Relaxed crystal structures

WMn2Zn (Fm-3m), relaxed in PBEsol:
{"group": "Fm-3m", "cell": {"a": 5.832}, "sites": [["Zn", "4a", 0, 0, 0], ["Mn", "8c", 0.25, 0.25, 0.25], ["W", "4b", 0.5, 0.5, 0.5]]}

WMn2Be (Fm-3m), relaxed in PBEsol:
{"group": "Fm-3m", "cell": {"a": 5.67}, "sites": [["Be", "4a", 0, 0, 0], ["Mn", "8c", 0.25, 0.25, 0.25], ["W", "4b", 0.5, 0.5, 0.5]]}

ScWMn2 (Fm-3m), relaxed in PBEsol:
{"group": "Fm-3m", "cell": {"a": 6.012}, "sites": [["Sc", "4a", 0, 0, 0], ["Mn", "8c", 0.25, 0.25, 0.25], ["W", "4b", 0.5, 0.5, 0.5]]}

TaWMn2 (Fm-3m), relaxed in PBEsol:
{"group": "Fm-3m", "cell": {"a": 5.988}, "sites": [["Ta", "4a", 0, 0, 0], ["Mn", "8c", 0.25, 0.25, 0.25], ["W", "4b", 0.5, 0.5, 0.5]]}

Fe2WAl (Fm-3m), relaxed in PBEsol:
{"group": "Fm-3m", "cell": {"a": 5.805}, "sites": [["Al", "4a", 0, 0, 0], ["Fe", "8c", 0.25, 0.25, 0.25], ["W", "4b", 0.5, 0.5, 0.5]]}
